Relaxed structures from a DFT study of Al(acac)I2 adsorbed on Al/Ni-terminated NiAl(110)

They can include metastable forms and reference structures, such as a clean host or a free molecule. Learned potentials proposed many of the starting structures, and made any amorphous part.

A slab (Al57C5H7I2Ni56O2), relaxed in rev-vdW-DF2 with the first 56 atoms held:
129
Lattice="14.112 0 0 -4.704 11.6418 0 0 0 25" pbc="T T F"
Ni 0 0 6
Ni 7.056 0 6
Al 4.704 0.832 6
Al 11.76 0.832 6
Ni 2.352 1.663 6
Ni 9.408 1.663 6
Al 0 2.495 6
Al 7.056 2.495 6
Ni 4.704 3.326 6
Ni 11.76 3.326 6
Al 2.352 4.158 6
Al 9.408 4.158 6
Ni 0 4.989 6
Ni 7.056 4.989 6
Al -2.352 5.821 6
Al 4.704 5.821 6
Ni 2.352 6.652 6
Ni 9.408 6.652 6
Al 0 7.484 6
Al 7.056 7.484 6
Ni -2.352 8.316 6
Ni 4.704 8.316 6
Al 2.352 9.147 6
Al 9.408 9.147 6
Ni 0 9.979 6
Ni 7.056 9.979 6
Al -2.352 10.81 6
Al 4.704 10.81 6
Ni 3.528 0 8.037
Ni 10.584 0 8.037
Al 1.176 0.832 8.037
Al 8.232 0.832 8.037
Ni 5.88 1.663 8.037
Ni 12.936 1.663 8.037
Al 3.528 2.495 8.037
Al 10.584 2.495 8.037
Ni 1.176 3.326 8.037
Ni 8.232 3.326 8.037
Al -1.176 4.158 8.037
Al 5.88 4.158 8.037
Ni 3.528 4.989 8.037
Ni 10.584 4.989 8.037
Al 1.176 5.821 8.037
Al 8.232 5.821 8.037
Ni -1.176 6.652 8.037
Ni 5.88 6.652 8.037
Al 3.528 7.484 8.037
Al 10.584 7.484 8.037
Ni 1.176 8.316 8.037
Ni 8.232 8.316 8.037
Al -1.176 9.147 8.037
Al 5.88 9.147 8.037
Ni -3.528 9.979 8.037
Ni 3.528 9.979 8.037
Al 1.176 10.81 8.037
Al 8.232 10.81 8.037
Ni 2.343 1.67 10.048
Ni 9.436 1.677 10.023
Al 7.059 2.491 10.046
Ni 11.776 3.321 10.049
Al 9.437 4.158 10.047
Ni 0.004 4.963 10.027
Ni 9.435 6.668 10.011
Al -0.026 7.454 10.015
Ni -2.356 8.318 10.042
Al 9.418 9.162 10.035
Ni -0.037 9.96 10.012
Ni 9.401 11.638 10.048
Al 4.684 0.836 10.051
Al 11.77 0.826 10.057
Al -0.001 2.481 10.063
Ni 4.675 3.355 10.063
Al 2.362 4.167 10.108
Ni 7.062 4.999 10.064
Al -2.339 5.815 10.056
Al 4.725 5.848 10.117
Ni 2.364 6.653 10.073
Al 7.046 7.479 10.086
Al 2.35 9.162 10.087
Ni 7.044 9.964 10.061
Al -2.365 10.817 10.068
Al 4.7 10.803 10.084
Ni 2.349 11.638 10.067
Ni 4.714 8.309 10.291
Ni 1.015 8.293 11.914
Ni 8.312 8.334 11.933
Ni 3.492 0.007 11.993
Ni 10.618 0.018 11.979
Ni 5.865 1.62 11.971
Ni 12.933 1.648 11.999
Ni 1.142 3.279 11.994
Ni 8.287 3.333 11.968
Ni 10.658 4.974 11.988
Ni -1.182 6.649 11.984
Ni -3.548 9.972 11.991
Al 8.256 0.911 12.106
Al 5.946 4.038 12.094
Ni 3.606 5.058 12.135
Al 1.128 5.777 12.128
Al 8.386 5.783 12.094
Ni 3.507 10.076 12.07
Al 1.087 10.791 12.106
Al 1.163 0.819 12.213
Al 3.522 2.492 12.175
Al 10.608 2.493 12.21
Al -1.154 4.142 12.215
Ni 6.123 6.511 12.181
Al 10.614 7.475 12.193
Al 3.315 7.554 12.201
Al -1.233 9.16 12.22
Al 8.234 10.808 12.214
Al 5.921 9.165 12.336
C 3.923 5.868 13.991
C 5.401 5.966 14.095
C 6.275 7.104 14.109
O 3.352 7.245 14.069
O 5.731 8.461 14.162
H 5.865 5.065 14.521
H 8.267 7.794 14.609
I 3.017 10.673 14.83
H 2.192 4.927 14.897
H 8.008 6.045 14.877
C 7.537 7.04 14.937
H 3.691 3.988 15.032
C 3.275 5.005 15.062
Al 4.201 8.44 15.124
H 7.281 7.236 15.993
H 3.456 5.429 16.066
I 4.539 7.88 17.534

A slab (Al57C5H7I2Ni56O2), relaxed in rev-vdW-DF2 with the first 56 atoms held:
129
Lattice="14.112 0 0 -4.704 11.6418 0 0 0 25" pbc="T T F"
Ni 0 0 6
Ni 7.056 0 6
Al 4.704 0.832 6
Al 11.76 0.832 6
Ni 2.352 1.663 6
Ni 9.408 1.663 6
Al 0 2.495 6
Al 7.056 2.495 6
Ni 4.704 3.326 6
Ni 11.76 3.326 6
Al 2.352 4.158 6
Al 9.408 4.158 6
Ni 0 4.989 6
Ni 7.056 4.989 6
Al -2.352 5.821 6
Al 4.704 5.821 6
Ni 2.352 6.652 6
Ni 9.408 6.652 6
Al 0 7.484 6
Al 7.056 7.484 6
Ni -2.352 8.316 6
Ni 4.704 8.316 6
Al 2.352 9.147 6
Al 9.408 9.147 6
Ni 0 9.979 6
Ni 7.056 9.979 6
Al -2.352 10.81 6
Al 4.704 10.81 6
Ni 3.528 0 8.037
Ni 10.584 0 8.037
Al 1.176 0.832 8.037
Al 8.232 0.832 8.037
Ni 5.88 1.663 8.037
Ni 12.936 1.663 8.037
Al 3.528 2.495 8.037
Al 10.584 2.495 8.037
Ni 1.176 3.326 8.037
Ni 8.232 3.326 8.037
Al -1.176 4.158 8.037
Al 5.88 4.158 8.037
Ni 3.528 4.989 8.037
Ni 10.584 4.989 8.037
Al 1.176 5.821 8.037
Al 8.232 5.821 8.037
Ni -1.176 6.652 8.037
Ni 5.88 6.652 8.037
Al 3.528 7.484 8.037
Al 10.584 7.484 8.037
Ni 1.176 8.316 8.037
Ni 8.232 8.316 8.037
Al -1.176 9.147 8.037
Al 5.88 9.147 8.037
Ni -3.528 9.979 8.037
Ni 3.528 9.979 8.037
Al 1.176 10.81 8.037
Al 8.232 10.81 8.037
Ni 0.017 0.015 10.028
Ni 2.352 1.67 10.047
Ni 4.697 3.313 10.028
Ni 11.769 3.341 10.016
Ni 0.005 4.992 10.039
Al -2.34 5.833 10.046
Al 4.681 5.8 10.034
Ni 2.344 6.651 10.046
Ni 4.689 8.299 10.028
Ni 0.008 9.981 10.034
Al -2.332 10.827 10.039
Ni 2.335 11.631 10.022
Al 4.697 0.828 10.057
Al 11.771 0.832 10.059
Ni 9.403 1.665 10.071
Al 0.004 2.504 10.068
Al 7.06 2.499 10.094
Al 9.391 4.147 10.097
Al 2.348 4.157 10.066
Ni 7.064 4.995 10.118
Ni 9.403 6.657 10.15
Al 0.004 7.492 10.054
Al 7.059 7.484 10.098
Ni -2.365 8.326 10.069
Al 2.348 9.142 10.065
Al 9.406 9.147 10.098
Ni 7.073 9.962 10.065
Al 4.702 10.798 10.057
Ni 10.625 5.02 11.941
Ni 5.77 6.612 11.938
Ni -3.456 10.056 11.947
Ni 3.529 0.011 11.994
Ni 10.583 0.006 11.972
Ni 5.842 1.627 11.977
Ni 12.961 1.685 11.99
Ni 1.178 3.338 11.997
Ni 3.502 4.988 11.992
Ni -1.145 6.656 11.969
Ni 1.172 8.309 11.991
Ni 3.506 9.95 11.99
Al 8.211 0.756 12.109
Al 10.645 2.498 12.128
Ni 8.229 3.284 12.111
Ni 8.195 8.378 12.11
Al 5.839 9.151 12.137
Al 8.244 10.858 12.149
Al 1.184 0.856 12.212
Al 3.52 2.499 12.211
Al 5.817 4.133 12.159
Al -1.171 4.173 12.211
Al 1.173 5.821 12.207
Al 3.499 7.477 12.214
Al -1.143 9.164 12.165
Al 1.168 10.799 12.209
Al 8.188 5.835 12.266
Al 10.647 7.505 12.259
C 8.504 7.786 14.031
O 8.185 6.309 14.093
C 9.959 7.975 14.386
H 10.281 9.023 14.354
I 8.535 2.916 14.772
H 6.53 8.286 14.81
C 7.589 8.501 15.02
H 7.745 9.588 14.963
H -1.248 6.86 15.075
C 10.757 7.153 15.19
H -1.727 8.575 15.255
Al 8.727 5.378 15.533
O 10.4 5.962 15.628
C -1.964 7.548 15.56
H 7.808 8.186 16.058
H -1.836 7.443 16.647
I 7.497 5.568 17.698

A slab (Al57C5H7I2Ni56O2), relaxed in rev-vdW-DF2 with the first 56 atoms held:
129
Lattice="14.112 0 0 -4.704 11.6418 0 0 0 25" pbc="T T F"
Ni 0 0 6
Ni 7.056 0 6
Al 4.704 0.832 6
Al 11.76 0.832 6
Ni 2.352 1.663 6
Ni 9.408 1.663 6
Al 0 2.495 6
Al 7.056 2.495 6
Ni 4.704 3.326 6
Ni 11.76 3.326 6
Al 2.352 4.158 6
Al 9.408 4.158 6
Ni 0 4.989 6
Ni 7.056 4.989 6
Al -2.352 5.821 6
Al 4.704 5.821 6
Ni 2.352 6.652 6
Ni 9.408 6.652 6
Al 0 7.484 6
Al 7.056 7.484 6
Ni -2.352 8.316 6
Ni 4.704 8.316 6
Al 2.352 9.147 6
Al 9.408 9.147 6
Ni 0 9.979 6
Ni 7.056 9.979 6
Al -2.352 10.81 6
Al 4.704 10.81 6
Ni 3.528 0 8.037
Ni 10.584 0 8.037
Al 1.176 0.832 8.037
Al 8.232 0.832 8.037
Ni 5.88 1.663 8.037
Ni 12.936 1.663 8.037
Al 3.528 2.495 8.037
Al 10.584 2.495 8.037
Ni 1.176 3.326 8.037
Ni 8.232 3.326 8.037
Al -1.176 4.158 8.037
Al 5.88 4.158 8.037
Ni 3.528 4.989 8.037
Ni 10.584 4.989 8.037
Al 1.176 5.821 8.037
Al 8.232 5.821 8.037
Ni -1.176 6.652 8.037
Ni 5.88 6.652 8.037
Al 3.528 7.484 8.037
Al 10.584 7.484 8.037
Ni 1.176 8.316 8.037
Ni 8.232 8.316 8.037
Al -1.176 9.147 8.037
Al 5.88 9.147 8.037
Ni -3.528 9.979 8.037
Ni 3.528 9.979 8.037
Al 1.176 10.81 8.037
Al 8.232 10.81 8.037
Ni 2.367 1.665 10.024
Al 0.026 2.511 10.032
Ni 4.702 3.323 10.045
Ni 11.778 3.339 10.02
Al 9.408 4.145 10.047
Ni 0.007 5.006 10.047
Ni 7.045 4.975 10.026
Ni 2.356 6.65 10.046
Ni 4.704 8.304 10.026
Ni -2.356 8.357 10.048
Ni 0.003 9.988 10.045
Ni 2.334 11.618 10.021
Al 4.707 0.834 10.057
Al 11.745 0.831 10.104
Ni 9.407 1.636 10.071
Al 7.045 2.486 10.057
Al 2.357 4.16 10.07
Al -2.337 5.823 10.053
Al 4.699 5.813 10.06
Ni 9.397 6.654 10.053
Al 0.003 7.493 10.062
Al 7.066 7.489 10.101
Al 2.346 9.133 10.056
Al 9.391 9.138 10.112
Al -2.358 10.818 10.089
Al 4.714 10.798 10.088
Ni 9.396 11.627 10.102
Ni 7.079 9.989 10.169
Ni 13.001 1.754 11.937
Ni 3.57 0.027 11.986
Ni 5.854 1.662 11.995
Ni 1.179 3.349 11.992
Ni 8.233 3.288 11.977
Ni 3.531 4.985 12
Ni 10.585 4.98 11.968
Ni 5.849 6.597 11.987
Ni -1.142 6.662 11.994
Ni 1.184 8.31 11.996
Ni 3.481 9.94 11.971
Al 8.148 0.82 12.107
Al 1.228 0.871 12.129
Al 10.611 2.537 12.12
Al 8.216 5.745 12.114
Al 10.647 7.417 12.069
Al 5.846 9.076 12.149
Ni -3.55 9.93 12.104
Ni 5.822 11.638 12.115
Al 3.522 2.506 12.209
Al 5.88 4.132 12.202
Al -1.171 4.191 12.212
Al 1.192 5.826 12.208
Al 3.53 7.47 12.219
Ni 8.273 8.218 12.166
Al -1.155 9.153 12.17
Al 1.169 10.803 12.22
Al 8.236 10.919 12.256
C 9.829 9.828 13.993
O 8.697 10.821 14.088
C 9.252 8.448 14.17
H 10.034 7.677 14.287
I 10.17 0.368 14.773
H 8.54 5.975 14.892
C 8.096 8.101 14.903
H -2.844 11.186 14.904
H 6.798 6.396 15.022
H -2.403 9.466 14.988
C -3.244 10.173 15.05
C 7.819 6.69 15.314
O 7.235 8.971 15.402
Al 7.572 10.71 15.49
H -3.672 10.1 16.067
H 7.871 6.642 16.415
I 8.278 11.521 17.74

A slab (Al57C5H7I2Ni56O2), relaxed in rev-vdW-DF2 with the first 56 atoms held:
129
Lattice="14.112 0 0 -4.704 11.6418 0 0 0 25" pbc="T T F"
Ni 0 0 6
Ni 7.056 0 6
Al 4.704 0.832 6
Al 11.76 0.832 6
Ni 2.352 1.663 6
Ni 9.408 1.663 6
Al 0 2.495 6
Al 7.056 2.495 6
Ni 4.704 3.326 6
Ni 11.76 3.326 6
Al 2.352 4.158 6
Al 9.408 4.158 6
Ni 0 4.989 6
Ni 7.056 4.989 6
Al -2.352 5.821 6
Al 4.704 5.821 6
Ni 2.352 6.652 6
Ni 9.408 6.652 6
Al 0 7.484 6
Al 7.056 7.484 6
Ni -2.352 8.316 6
Ni 4.704 8.316 6
Al 2.352 9.147 6
Al 9.408 9.147 6
Ni 0 9.979 6
Ni 7.056 9.979 6
Al -2.352 10.81 6
Al 4.704 10.81 6
Ni 3.528 0 8.037
Ni 10.584 0 8.037
Al 1.176 0.832 8.037
Al 8.232 0.832 8.037
Ni 5.88 1.663 8.037
Ni 12.936 1.663 8.037
Al 3.528 2.495 8.037
Al 10.584 2.495 8.037
Ni 1.176 3.326 8.037
Ni 8.232 3.326 8.037
Al -1.176 4.158 8.037
Al 5.88 4.158 8.037
Ni 3.528 4.989 8.037
Ni 10.584 4.989 8.037
Al 1.176 5.821 8.037
Al 8.232 5.821 8.037
Ni -1.176 6.652 8.037
Ni 5.88 6.652 8.037
Al 3.528 7.484 8.037
Al 10.584 7.484 8.037
Ni 1.176 8.316 8.037
Ni 8.232 8.316 8.037
Al -1.176 9.147 8.037
Al 5.88 9.147 8.037
Ni -3.528 9.979 8.037
Ni 3.528 9.979 8.037
Al 1.176 10.81 8.037
Al 8.232 10.81 8.037
Ni 0 0.007 10.047
Ni 2.346 1.649 10.028
Ni 9.418 1.677 10.016
Ni 11.765 3.329 10.039
Al 2.33 4.137 10.034
Al 9.421 4.17 10.045
Ni -0.007 4.988 10.046
Ni 2.337 6.636 10.028
Ni -2.344 8.318 10.034
Al 9.428 9.164 10.039
Ni -0.017 9.968 10.022
Ni 7.073 9.994 10.028
Ni 7.051 0.001 10.071
Al 4.708 0.836 10.094
Al 11.765 0.84 10.068
Al -0.003 2.493 10.066
Al 7.039 2.484 10.097
Ni 4.712 3.332 10.119
Al -2.348 5.828 10.054
Al 4.707 5.821 10.098
Ni 9.395 6.663 10.069
Al -0.004 7.479 10.064
Al 7.055 7.484 10.098
Ni 4.721 8.299 10.065
Al 2.35 9.135 10.057
Al -2.358 10.807 10.057
Al 4.715 10.81 10.059
Ni 7.051 4.994 10.15
Ni 8.274 3.356 11.941
Ni 3.419 4.949 11.939
Ni 8.305 8.393 11.947
Ni 10.61 0.021 11.99
Ni 12.939 1.675 11.997
Ni 1.151 3.324 11.992
Ni 10.616 4.993 11.969
Ni -1.179 6.646 11.991
Ni 1.154 8.287 11.99
Ni -3.527 9.989 11.994
Ni 3.527 9.984 11.972
Ni -1.213 11.606 11.978
Al 8.294 0.835 12.128
Ni 5.878 1.622 12.111
Ni 5.844 6.716 12.111
Al 3.488 7.487 12.137
Al 5.893 9.194 12.149
Al 1.155 10.735 12.109
Al 1.168 0.835 12.211
Al 3.466 2.47 12.16
Al 10.59 2.51 12.211
Al -1.179 4.157 12.207
Al 1.147 5.814 12.215
Al 10.618 7.501 12.164
Al -1.183 9.136 12.209
Al 8.241 10.835 12.212
Al 5.836 4.172 12.266
Al 8.296 5.841 12.258
C 6.156 6.123 14.03
O 5.837 4.645 14.092
H 7.933 7.36 14.35
C 7.61 6.313 14.386
I 6.2 1.254 14.77
H 4.183 6.628 14.811
C 5.242 6.837 15.021
H 5.403 7.924 14.968
H 10.513 5.199 15.074
C 8.407 5.494 15.195
H 10.038 6.913 15.261
Al 6.376 3.717 15.536
O 8.045 4.307 15.641
C 9.799 5.885 15.562
H 5.459 6.518 16.058
H 9.929 5.776 16.649
I 5.131 3.898 17.692
